Relaxed structures: KSn2AsBr2

Films of KSn2AsBr2 with (11-20) faces were cut to different thicknesses. Each has the bulk's composition, and bare surfaces. Indices refer to the conventional cell of the ordered crystal (P-6m2). The in-plane lattice was held at the bulk's, and all atoms relaxed.

The (11-20) surface of KSn2AsBr2 (P-6m2), 4.2 Å film, relaxed in PBEsol (VASP):
12
Lattice="11.9686 0 0 0 7.2291 0 0 0 15.0835" pbc="T T F"
Br 3.745 3.37 6.488
Br 8.224 3.37 6.488
As 0 1.358 6.647
K 5.984 5.691 6.565
Sn 1.7 6.359 6.758
Sn 10.269 6.359 6.758
Sn 1.7 2.744 8.325
Sn 10.269 2.744 8.325
As 0 4.973 8.436
K 5.984 2.076 8.519
Br 3.745 6.984 8.596
Br 8.224 6.984 8.596

The (11-20) surface of KSn2AsBr2 (P-6m2), 6.3 Å film, relaxed in PBEsol (VASP):
18
Lattice="11.9686 0 0 0 7.2291 0 0 0 17.167" pbc="T T F"
K 5.984 5.662 6.221
Br 3.73 3.441 6.504
Br 8.239 3.441 6.504
As 0 1.185 6.555
Sn 1.688 6.348 6.83
Sn 10.281 6.348 6.83
Sn 1.751 2.448 8.584
Sn 10.218 2.448 8.584
K 5.984 2.519 8.584
As 0 4.879 8.584
Br 4.053 7.187 8.584
Br 7.915 7.187 8.584
Sn 1.688 6.348 10.337
Sn 10.281 6.348 10.337
As 0 1.185 10.612
Br 3.73 3.441 10.663
Br 8.239 3.441 10.663
K 5.984 5.662 10.946

The (11-20) surface of KSn2AsBr2 (P-6m2), 8.3 Å film, relaxed in PBEsol (VASP):
24
Lattice="11.9686 0 0 0 7.2291 0 0 0 19.2505" pbc="T T F"
K 5.984 5.728 6.041
Br 3.683 3.563 6.44
Br 8.285 3.563 6.44
As 0 1.203 6.697
Sn 1.72 6.237 6.769
Sn 10.249 6.237 6.769
Br 4.01 7.096 8.29
Br 7.958 7.096 8.29
K 5.984 2.467 8.395
Sn 1.684 2.47 8.498
Sn 10.285 2.47 8.498
As 0 4.883 8.537
As 0 1.269 10.714
Sn 1.684 6.085 10.753
Sn 10.285 6.085 10.753
K 5.984 6.081 10.855
Br 4.01 3.481 10.96
Br 7.958 3.481 10.96
Sn 1.72 2.622 12.482
Sn 10.249 2.622 12.482
As 0 4.818 12.554
Br 3.683 7.178 12.811
Br 8.285 7.178 12.811
K 5.984 2.113 13.21
